Relaxed structures from a DFT study of these cases:
- Ge in place of one Si atom in the top plane of the Si-terminated hexagonal MoSi2(10-11) surface
- Ge in place of one Si atom 0.6 Å below the Si-terminated hexagonal MoSi2(10-11) surface
- Ge in place of one Si atom 2.7 Å below the Si-terminated hexagonal MoSi2(10-11) surface
- Ge in place of one Si atom 4.5 Å below the Si-terminated hexagonal MoSi2(10-11) surface

They can include metastable forms, forms that only their symmetry keeps from distorting, and reference structures, such as a clean host or a free molecule. Many lattices were held, and may come from another functional. Learned potentials proposed many of the starting structures, and made any amorphous part.

A slab (1 Ge, 18 Mo and 39 Si atoms), relaxed in rev-vdW-DF2 with the first 18 atoms held:
58
Lattice="8.0505 0 0 -2.6412 8.8361 0 0 0 23.8" pbc="T T F"
Si 4.406 2.539 5.5
Si 6.859 3.272 5.518
Si 3.085 6.957 5.5
Si 5.538 7.69 5.518
Si 1.932 0.578 6.096
Si 0.611 4.996 6.096
Mo 4.406 0.114 6.648
Si 6.879 0.835 6.639
Mo 3.085 4.532 6.648
Si 5.559 5.253 6.639
Mo 0.622 2.592 7.217
Mo -0.699 7.01 7.217
Si 3.085 2.107 7.795
Mo 5.548 2.862 7.786
Si 1.764 6.525 7.795
Mo 4.228 7.28 7.786
Si 0.632 0.189 8.338
Si -0.689 4.607 8.338
Si 5.499 0.479 8.894
Si 1.748 4.174 8.874
Si 4.177 4.895 8.895
Si 0.428 8.592 8.872
Si 7.31 2.184 9.501
Si 5.989 6.6 9.499
Si 2.883 6.86 10.049
Mo 1.73 1.719 10.073
Si 4.206 2.441 10.05
Mo 0.409 6.137 10.072
Mo 5.98 4.208 10.608
Mo 4.657 8.628 10.604
Mo 4.184 0.043 11.188
Si 0.399 3.707 11.224
Mo 2.86 4.463 11.19
Si -0.921 8.126 11.211
Si 5.965 1.78 11.744
Si 4.641 6.192 11.736
Si 0.347 1.346 12.327
Si -0.972 5.768 12.321
Si 2.807 2.097 12.388
Si 1.492 6.509 12.389
Si 4.602 3.822 13.019
Si 3.283 8.239 13.021
Mo 7.057 3.318 13.392
Mo 5.732 7.732 13.369
Si 1.472 4.053 13.549
Si 0.152 8.473 13.527
Mo 4.614 1.364 14.059
Mo 3.299 5.785 14.075
Mo 1.437 1.627 14.535
Mo 0.106 6.079 14.536
Si 7.085 0.933 14.778
Si 5.77 5.349 14.761
Si 3.244 3.332 15.168
Si 1.919 7.773 15.165
Si 5.784 3.039 15.726
Si 4.509 7.488 15.735
Si -1.185 8.032 15.738
Ge 0.161 3.628 15.928

A slab (1 Ge, 18 Mo and 39 Si atoms), relaxed in rev-vdW-DF2 with the first 18 atoms held:
58
Lattice="8.0505 0 0 -2.6412 8.8361 0 0 0 23.8" pbc="T T F"
Si 4.406 2.539 5.5
Si 6.859 3.272 5.518
Si 3.085 6.957 5.5
Si 5.538 7.69 5.518
Si 1.932 0.578 6.096
Si 0.611 4.996 6.096
Mo 4.406 0.114 6.648
Si 6.879 0.835 6.639
Mo 3.085 4.532 6.648
Si 5.559 5.253 6.639
Mo 0.622 2.592 7.217
Mo -0.699 7.01 7.217
Si 3.085 2.107 7.795
Mo 5.548 2.862 7.786
Si 1.764 6.525 7.795
Mo 4.228 7.28 7.786
Si 0.632 0.189 8.338
Si -0.689 4.607 8.338
Si 5.497 0.479 8.894
Si 1.748 4.173 8.875
Si 4.177 4.896 8.893
Si 0.428 8.593 8.872
Si 7.31 2.182 9.5
Si 5.989 6.6 9.499
Si 2.883 6.859 10.05
Mo 1.732 1.72 10.075
Si 4.202 2.442 10.054
Mo 0.409 6.136 10.072
Mo 5.977 4.208 10.604
Mo 4.657 8.626 10.605
Mo 4.18 0.043 11.189
Si 0.4 3.707 11.214
Mo 2.863 4.463 11.196
Si -0.921 8.123 11.212
Si 5.958 1.775 11.738
Si 4.644 6.191 11.736
Si 0.345 1.348 12.319
Si -0.974 5.762 12.323
Si 2.81 2.096 12.405
Si 1.49 6.511 12.388
Si 4.589 3.82 13.047
Si 3.279 8.239 13.02
Mo 7.053 3.316 13.367
Mo 5.734 7.73 13.37
Si 1.488 4.05 13.536
Si 0.154 8.476 13.528
Mo 4.628 1.357 14.069
Mo 3.297 5.807 14.072
Mo 1.408 1.629 14.541
Mo 0.11 6.06 14.539
Si 7.083 0.91 14.778
Si 5.767 5.347 14.776
Si 1.912 7.778 15.168
Ge 3.211 3.38 15.37
Si 5.854 3.046 15.728
Si 0.132 3.614 15.733
Si 4.512 7.472 15.738
Si -1.183 8.024 15.74

A slab (1 Ge, 18 Mo and 39 Si atoms), relaxed in rev-vdW-DF2 with the first 18 atoms held:
58
Lattice="8.0505 0 0 -2.6412 8.8361 0 0 0 23.8" pbc="T T F"
Si 4.406 2.539 5.5
Si 6.859 3.272 5.518
Si 3.085 6.957 5.5
Si 5.538 7.69 5.518
Si 1.932 0.578 6.096
Si 0.611 4.996 6.096
Mo 4.406 0.114 6.648
Si 6.879 0.835 6.639
Mo 3.085 4.532 6.648
Si 5.559 5.253 6.639
Mo 0.622 2.592 7.217
Mo -0.699 7.01 7.217
Si 3.085 2.107 7.795
Mo 5.548 2.862 7.786
Si 1.764 6.525 7.795
Mo 4.228 7.28 7.786
Si 0.632 0.189 8.338
Si -0.689 4.607 8.338
Si 5.498 0.479 8.893
Si 1.748 4.173 8.876
Si 4.176 4.898 8.895
Si 0.428 8.592 8.872
Si 7.311 2.182 9.497
Si 5.991 6.601 9.499
Si 4.199 2.443 10.048
Mo 1.73 1.721 10.074
Mo 0.41 6.132 10.074
Si 2.884 6.862 10.055
Mo 5.978 4.207 10.605
Mo 4.667 8.628 10.596
Mo 4.171 0.05 11.183
Si 0.398 3.701 11.217
Mo 2.861 4.463 11.198
Si -0.918 8.121 11.217
Si 5.957 1.792 11.727
Si 4.653 6.183 11.738
Si 0.343 1.342 12.334
Si -0.976 5.757 12.331
Si 2.808 2.093 12.393
Si 1.475 6.487 12.395
Si 4.595 3.823 13.04
Ge 3.286 8.249 13.048
Mo 7.05 3.309 13.38
Mo -2.291 7.72 13.38
Si 1.474 4.049 13.542
Si 0.162 8.475 13.541
Mo 4.599 1.392 14.1
Mo 3.296 5.769 14.099
Mo 1.428 1.641 14.55
Mo 0.108 6.052 14.552
Si 5.765 5.343 14.798
Si 7.089 0.975 14.876
Si 3.227 3.36 15.186
Si 1.877 7.766 15.229
Si 4.51 7.495 15.746
Si 5.817 3.073 15.761
Si 0.133 3.598 15.753
Si -1.183 8.023 15.751

A slab (1 Ge, 18 Mo and 39 Si atoms), relaxed in rev-vdW-DF2 with the first 18 atoms held:
58
Lattice="8.0505 0 0 -2.6412 8.8361 0 0 0 23.8" pbc="T T F"
Si 4.406 2.539 5.5
Si 6.859 3.272 5.518
Si 3.085 6.957 5.5
Si 5.538 7.69 5.518
Si 1.932 0.578 6.096
Si 0.611 4.996 6.096
Mo 4.406 0.114 6.648
Si 6.879 0.835 6.639
Mo 3.085 4.532 6.648
Si 5.559 5.253 6.639
Mo 0.622 2.592 7.217
Mo -0.699 7.01 7.217
Si 3.085 2.107 7.795
Mo 5.548 2.862 7.786
Si 1.764 6.525 7.795
Mo 4.228 7.28 7.786
Si 0.632 0.189 8.338
Si -0.689 4.607 8.338
Si 5.492 0.472 8.894
Si 1.759 4.18 8.862
Si 4.18 4.9 8.895
Si 0.426 8.591 8.876
Si 7.298 2.161 9.484
Si 5.987 6.604 9.503
Mo 1.741 1.702 10.073
Si 4.205 2.439 10.055
Mo 0.408 6.154 10.069
Si 2.883 6.862 10.052
Mo 5.961 4.214 10.608
Mo 4.655 8.628 10.608
Mo 4.184 0.042 11.197
Ge 0.4 3.704 11.228
Mo 2.878 4.469 11.194
Si -0.922 8.128 11.219
Si 5.959 1.778 11.748
Si 4.636 6.201 11.743
Si -0.995 5.776 12.34
Si 0.337 1.317 12.354
Si 2.804 2.093 12.4
Si 1.486 6.509 12.397
Si 4.59 3.823 13.037
Si 3.274 8.239 13.037
Mo 7.034 3.309 13.405
Mo 5.728 7.734 13.384
Si 0.153 8.471 13.544
Si 1.48 4.056 13.598
Mo 4.611 1.366 14.08
Mo 3.294 5.79 14.088
Mo 1.425 1.643 14.561
Mo 0.102 6.059 14.553
Si 7.077 0.931 14.807
Si 5.759 5.339 14.797
Si 3.252 3.342 15.201
Si 1.912 7.77 15.184
Si 5.813 3.058 15.766
Si 0.119 3.603 15.776
Si 4.505 7.481 15.752
Si -1.189 8.027 15.756
